Relaxed structures: P63/mmc Ti(0001) on P-3m1 Ba3MgNb2O9(0001)

8 cells of Ti(0001) on 2 of Ba3MgNb2O9(0001), with [11-20] along [2-1-10]; the film is strained by −1.7% and −1.7% in the plane and +1.1% along its normal. The learned potential PET-MAD placed the film on the substrate, for up to three pairs of terminations. DFT then relaxed up to 6 Å on each side of the interface, with the rest of the substrate held and the rest of the film rigid, and the same atoms of each slab alone.

The interface (Ba18Mg6Nb12O54Ti40), relaxed in r2SCAN+rVV10:
130
Lattice="-2.8809 4.9899 0 -8.6427 -4.9899 0 0 0 44.8" pbc="T T F"
Mg -8.639 -4.986 6.713
O -8.653 -3.245 7.292
O -10.013 -0.865 7.296
O -4.381 4.116 7.303
Ba -5.623 -3.243 7.385
O -7.236 -0.857 7.493
O -4.289 -0.863 7.52
Ba -3.035 1.574 7.481
O -5.78 1.703 7.524
Nb -2.906 -1.678 8.41
Nb -8.599 -1.635 8.393
O -7.219 -2.531 9.69
O -4.341 -2.504 9.735
O -8.677 0 9.691
Ba -5.766 -0.003 9.679
O -2.85 0.026 9.724
O -4.285 2.508 9.726
O -1.478 2.475 9.688
Ba -11.519 0.001 9.882
Nb -5.748 -3.317 10.99
Nb -2.885 1.662 10.978
O -7.163 -4.136 12.037
O -5.762 -1.708 12.037
O -7.241 0.854 12.037
O -4.282 0.854 12.037
O -1.479 0.854 12.037
O -2.881 3.282 12.037
Ba -8.643 -1.663 12.086
Ba -2.881 -1.663 12.086
Mg -5.762 0 13.266
Mg 0 0 13.266
Ba -5.762 -3.327 14.445
Ba -2.881 1.663 14.445
O -8.643 -3.282 14.495
O -10.044 -0.854 14.495
O -7.241 -0.854 14.495
O -4.282 -0.854 14.495
O -1.479 -0.854 14.495
O -5.762 1.708 14.495
Nb -8.643 -1.663 15.534
Nb -2.881 -1.663 15.534
O -7.202 -2.495 16.802
O -4.321 -2.495 16.802
O -8.643 0 16.802
Ba -5.762 0 16.802
O -2.881 0 16.802
Ba 0 0 16.802
O -4.321 2.495 16.802
O -1.44 2.495 16.802
Nb -5.762 -3.327 18.069
Nb -2.881 1.663 18.069
O -7.163 -4.136 19.109
O -5.762 -1.708 19.109
O -7.241 0.854 19.109
O -4.282 0.854 19.109
O -1.479 0.854 19.109
O -2.881 3.282 19.109
Ba -8.643 -1.663 19.158
Ba -2.881 -1.663 19.158
Mg -5.762 0 20.338
Mg 0 0 20.338
Ba -5.762 -3.327 21.517
Ba -2.881 1.663 21.517
O -8.643 -3.282 21.567
O -10.044 -0.854 21.567
O -7.241 -0.854 21.567
O -4.282 -0.854 21.567
O -1.479 -0.854 21.567
O -5.762 1.708 21.567
Nb -8.661 -1.658 22.608
Nb -2.862 -1.642 22.617
Ba -5.757 0.021 23.699
O -8.747 0.016 23.843
O -7.204 -2.475 23.945
O -4.366 -2.422 23.889
O -2.776 0.009 23.851
O -4.274 2.528 23.875
O -1.436 2.479 23.941
Ba -2.883 4.971 23.96
Nb -8.656 1.629 25.153
Nb -2.868 1.631 25.176
O -7.192 0.711 25.875
O -4.337 0.71 25.888
Ba -8.638 -1.713 26.149
Ba -5.763 3.293 26.078
O -9.95 0.799 26.407
O -1.573 0.794 26.425
O -2.951 3.129 26.449
O -5.687 -1.88 26.529
Mg -5.77 0.081 26.933
Ti -10.134 0.661 28.372
Ti -1.434 0.701 28.389
Ti -2.925 3.175 28.404
Ti -5.725 -2.037 28.569
Ti -8.582 -1.895 29.167
Ti -4.315 0.628 29.221
Ti -5.744 3.045 29.172
Ti -7.133 0.558 29.254
Ti -8.634 -3.665 31.132
Ti -10.081 -1.022 31.136
Ti -8.754 1.414 31.121
Ti -2.76 1.497 31.096
Ti -4.296 3.964 31.091
Ti -4.364 -1.145 31.226
Ti -7.133 -1.103 31.301
Ti -5.728 1.468 31.39
Ti -8.616 -1.896 33.545
Ti -5.735 -1.896 33.545
Ti -10.056 0.599 33.545
Ti -7.175 0.599 33.545
Ti -4.294 0.599 33.545
Ti -1.413 0.599 33.545
Ti -5.735 3.094 33.545
Ti -2.854 3.094 33.545
Ti -8.614 -3.555 35.928
Ti -10.055 -1.06 35.928
Ti -7.174 -1.06 35.928
Ti -4.293 -1.06 35.928
Ti -8.614 1.435 35.928
Ti -5.733 1.435 35.928
Ti -2.852 1.435 35.928
Ti -4.293 3.93 35.928
Ti -8.612 -1.892 38.121
Ti -5.731 -1.892 38.121
Ti -10.052 0.603 38.121
Ti -7.171 0.603 38.121
Ti -4.29 0.603 38.121
Ti -1.409 0.603 38.121
Ti -5.731 3.098 38.121
Ti -2.85 3.098 38.121

The strained slab of P63/mmc Ti(0001) alone (Ti40), relaxed in r2SCAN+rVV10:
40
Lattice="-2.8809 4.9899 0 -8.6427 -4.9899 0 0 0 22.4" pbc="T T F"
Ti -8.619 -1.902 6.634
Ti -5.738 -1.902 6.634
Ti -10.059 0.593 6.634
Ti -7.178 0.593 6.634
Ti -4.297 0.593 6.634
Ti -1.416 0.593 6.634
Ti -5.738 3.088 6.634
Ti -2.857 3.088 6.634
Ti -8.625 -3.57 8.807
Ti -10.066 -1.075 8.807
Ti -7.185 -1.075 8.807
Ti -4.304 -1.075 8.807
Ti -8.625 1.42 8.807
Ti -5.744 1.42 8.807
Ti -2.864 1.42 8.807
Ti -4.304 3.915 8.807
Ti -8.622 -1.906 11.197
Ti -5.741 -1.906 11.197
Ti -10.063 0.589 11.197
Ti -7.182 0.589 11.197
Ti -4.301 0.589 11.197
Ti -1.42 0.589 11.197
Ti -5.741 3.084 11.197
Ti -2.86 3.084 11.197
Ti -8.62 -3.565 13.58
Ti -10.061 -1.07 13.58
Ti -7.18 -1.07 13.58
Ti -4.299 -1.07 13.58
Ti -8.62 1.425 13.58
Ti -5.74 1.425 13.58
Ti -2.859 1.425 13.58
Ti -4.299 3.92 13.58
Ti -8.618 -1.901 15.772
Ti -5.737 -1.901 15.772
Ti -10.058 0.594 15.772
Ti -7.178 0.594 15.772
Ti -4.297 0.594 15.772
Ti -1.416 0.594 15.772
Ti -5.737 3.089 15.772
Ti -2.856 3.089 15.772
